Relaxed structures: Si0.0625Ge0.9375/Si on Si0.5Ge0.5(001)

Each layer is strained to the substrate's lattice, and an alloy is one quasirandom cell.

A superlattice of the two layers (Ge45Si51), relaxed in r2SCAN:
96
Lattice="7.8362 0 0 0 7.8362 0 0 0 33.1654" pbc="T T T"
Ge 3.89 0.001 0.712
Ge 0.001 3.919 0.688
Ge 3.917 3.917 0.687
Ge 0.028 7.835 0.713
Si 1.958 0 2.126
Ge 5.877 0 2.126
Ge 1.959 3.919 2.126
Ge 5.877 3.919 2.126
Ge 1.958 1.931 3.533
Ge 1.959 5.905 3.534
Ge 5.878 1.959 3.557
Ge 5.877 5.878 3.558
Ge 0.005 1.956 4.981
Ge 3.913 1.955 4.979
Ge 0.005 5.881 4.988
Ge 3.913 5.881 4.982
Ge 0 0.006 6.425
Ge 3.918 0.001 6.417
Ge 0.005 3.912 6.42
Ge 3.913 3.917 6.412
Ge 1.964 0.005 7.855
Ge 5.873 0.006 7.854
Ge 1.963 3.913 7.856
Ge 5.873 3.913 7.855
Ge 1.987 1.959 9.302
Ge 5.849 1.955 9.307
Ge 1.96 5.878 9.277
Ge 5.877 5.882 9.283
Ge 0.004 1.954 10.712
Si 3.914 1.954 10.712
Ge 0.004 5.882 10.713
Ge 3.914 5.882 10.713
Ge 3.891 0.029 12.134
Ge 0 3.917 12.135
Ge 3.918 3.89 12.11
Ge 0.027 0.001 12.159
Si 1.965 0.005 13.556
Ge 5.871 0.005 13.558
Ge 1.965 3.914 13.557
Ge 5.871 3.913 13.558
Ge 1.96 1.931 14.968
Ge 5.876 1.958 14.995
Ge 1.966 5.905 14.958
Ge 5.87 5.878 14.985
Ge 0.006 1.954 16.42
Ge 3.912 1.954 16.423
Ge 0.006 5.882 16.409
Ge 3.911 5.882 16.421
Si 3.917 -0.001 17.805
Si 0.007 3.92 17.791
Si 3.911 3.918 17.795
Si 0.001 7.834 17.801
Si 1.958 3.919 19.13
Si 5.878 3.919 19.118
Si 1.958 7.835 19.132
Si 5.878 7.835 19.129
Si 1.958 1.959 20.466
Si 5.878 1.961 20.461
Si 1.959 5.877 20.467
Si 5.878 5.875 20.463
Si -0.001 1.96 21.801
Si 3.919 1.96 21.799
Si -0.001 5.876 21.801
Si 3.919 5.876 21.801
Si -0.001 0 23.137
Si 3.919 0 23.136
Si 0 3.918 23.138
Si 3.919 3.918 23.137
Si 1.959 0 24.473
Si 5.877 0 24.473
Si 1.959 3.918 24.473
Si 5.877 3.918 24.473
Si 1.959 1.959 25.81
Si 5.877 1.959 25.809
Si 1.959 5.877 25.81
Si 5.877 5.877 25.809
Si -0.001 1.96 27.145
Si 3.919 1.96 27.146
Si -0.001 5.876 27.146
Si 3.919 5.876 27.146
Si 0 0 28.48
Si 3.918 0 28.48
Si 3.92 3.918 28.484
Si 7.834 3.918 28.483
Si 1.959 -0.001 29.814
Si 5.877 -0.001 29.815
Si 1.959 3.918 29.815
Si 5.877 3.919 29.826
Si 1.957 1.958 31.148
Si 1.959 5.877 31.15
Si 5.879 1.953 31.158
Si 5.877 5.883 31.16
Si 0.005 1.954 32.485
Si 3.913 1.953 32.482
Si 0.005 5.882 32.483
Si 3.913 5.882 32.483
